Relaxed surfaces of BaBeF4SiO2 (P21/m)

Miller indices refer to the conventional cell with roughly a = 8.9 Å, b = 5.3 Å, c = 22.3 Å, beta = 90.3°. A slab's termination, or an adsorbate's site, needn't be the most stable one. Unless it was free, the lattice is the bulk crystal's, which may come from another functional.

A (001) slab (8 Ba, 8 Be, 32 F, 16 O and 8 Si atoms), relaxed in r2SCAN with the first 33 atoms held:
72
Lattice="5.2446 0 0 0 9.0225 0 0 0 35.5595" pbc="T T F"
F 3.933 2.785 14.332
F 3.933 5.394 14.886
Ba 1.311 1.633 15.253
Be 3.933 3.946 15.341
F 2.645 8.356 15.285
F 5.222 8.356 15.285
Be 3.933 8.507 16.12
F 2.668 3.743 16.263
F 5.199 3.743 16.263
Ba 1.311 6.225 16.366
F 3.933 0.933 16.703
F 3.933 7.389 17.199
F 1.311 1.607 17.817
F 1.311 8.063 18.359
Ba 3.933 2.833 18.606
F 0.065 5.242 18.721
F 2.557 5.242 18.721
Be 1.311 0.486 18.883
Be 1.311 5.014 19.624
F 0.059 0.712 19.769
F 2.563 0.712 19.769
Ba 3.933 7.331 19.883
F 1.311 3.559 20.122
F 1.311 6.107 20.711
F 3.933 2.915 21.28
F 3.933 5.463 21.869
Ba 1.311 1.691 22.109
F 2.682 8.311 22.222
F 5.185 8.311 22.222
Be 3.933 4.009 22.367
Be 3.933 8.536 23.108
F 2.688 3.781 23.27
F 5.179 3.781 23.27
O 2.625 0.378 7.902
O 5.242 0.378 7.902
O 1.311 2.641 7.881
O 2.624 4.895 7.939
O 5.243 4.895 7.939
O 3.933 7.146 7.948
Si 1.311 1.134 8.426
Si 1.311 4.138 8.463
Si 3.933 5.639 8.498
Si 3.933 8.66 8.469
O 1.311 1.146 10.041
O 1.311 4.098 10.075
O 3.933 5.631 10.107
O 3.933 8.694 10.081
Si 1.311 1.135 11.64
Si 1.311 4.142 11.684
Si 3.933 5.642 11.729
Si 3.933 8.665 11.698
O 0.008 0.4 12.224
O 2.614 0.4 12.224
O 0.013 4.895 12.236
O 2.609 4.895 12.236
O 3.933 7.162 12.232
O 1.311 2.628 12.25
Ba 1.311 6.189 23.381
F 3.933 0.962 23.628
F 3.933 7.422 24.181
F 1.311 1.608 24.79
F 1.311 8.068 25.297
Ba 3.933 2.789 25.628
F 0.042 5.291 25.714
F 2.58 5.291 25.714
Be 1.311 0.497 25.876
Be 1.311 5.069 26.628
F 0.019 0.644 26.706
F 2.603 0.644 26.706
Ba 3.933 7.378 26.736
F 1.311 3.616 27.045
F 1.311 6.217 27.656

A (001) slab (8 Ba, 8 Be, 32 F, 16 O and 8 Si atoms), relaxed in r2SCAN:
72
Lattice="5.2446 0 0 0 9.0225 0 0 0 37.0308" pbc="T T F"
F 3.933 3.549 8.028
F 3.933 6.151 8.589
F 2.644 0.153 8.886
F 5.223 0.153 8.886
Ba 1.311 2.424 8.947
Be 3.933 4.709 9.043
Be 3.933 0.286 9.712
F 2.672 4.499 9.965
F 5.195 4.499 9.965
Ba 1.311 7.001 9.967
F 3.933 1.704 10.372
F 3.933 8.152 10.757
F 1.311 2.435 11.51
F 1.311 8.885 11.907
Ba 3.933 3.587 12.313
F 0.051 6.074 12.327
F 2.571 6.074 12.327
Be 1.311 1.283 12.559
Be 1.311 5.875 13.252
Ba 3.933 8.164 13.332
F 0.025 1.426 13.388
F 2.597 1.426 13.388
F 1.311 4.43 13.725
F 1.311 7.035 14.261
O 1.311 2.636 16.318
O 2.633 0.367 16.355
O 5.234 0.367 16.355
O 2.637 4.901 16.376
O 5.23 4.901 16.376
O 3.933 7.162 16.366
Si 1.311 1.133 16.855
Si 1.311 4.145 16.861
Si 3.933 5.651 16.941
Si 3.933 8.66 16.956
O 1.311 1.127 18.475
O 1.311 4.111 18.484
O 3.933 5.69 18.547
O 3.933 8.674 18.556
Si 1.311 1.141 20.074
Si 1.311 4.151 20.09
Si 3.933 5.657 20.169
Si 3.933 8.668 20.176
O 0.011 0.412 20.675
O 2.611 0.412 20.675
O 1.311 2.64 20.665
O 0.015 4.901 20.655
O 2.607 4.901 20.655
O 3.933 7.166 20.712
F 3.933 2.766 22.77
F 3.933 5.371 23.306
F 2.647 8.375 23.643
F 5.219 8.375 23.643
Ba 1.311 1.638 23.699
Be 3.933 3.926 23.778
Be 3.933 8.518 24.472
F 2.674 3.728 24.704
F 5.193 3.728 24.704
Ba 1.311 6.215 24.718
F 3.933 0.917 25.124
F 3.933 7.366 25.521
F 1.311 1.649 26.274
F 1.311 8.097 26.658
Ba 3.933 2.8 27.063
F 0.049 5.303 27.066
F 2.573 5.303 27.066
Be 1.311 0.493 27.319
Be 1.311 5.093 27.987
F 0.021 0.626 28.145
F 2.601 0.626 28.145
Ba 3.933 7.377 28.083
F 1.311 3.65 28.442
F 1.311 6.252 29.003
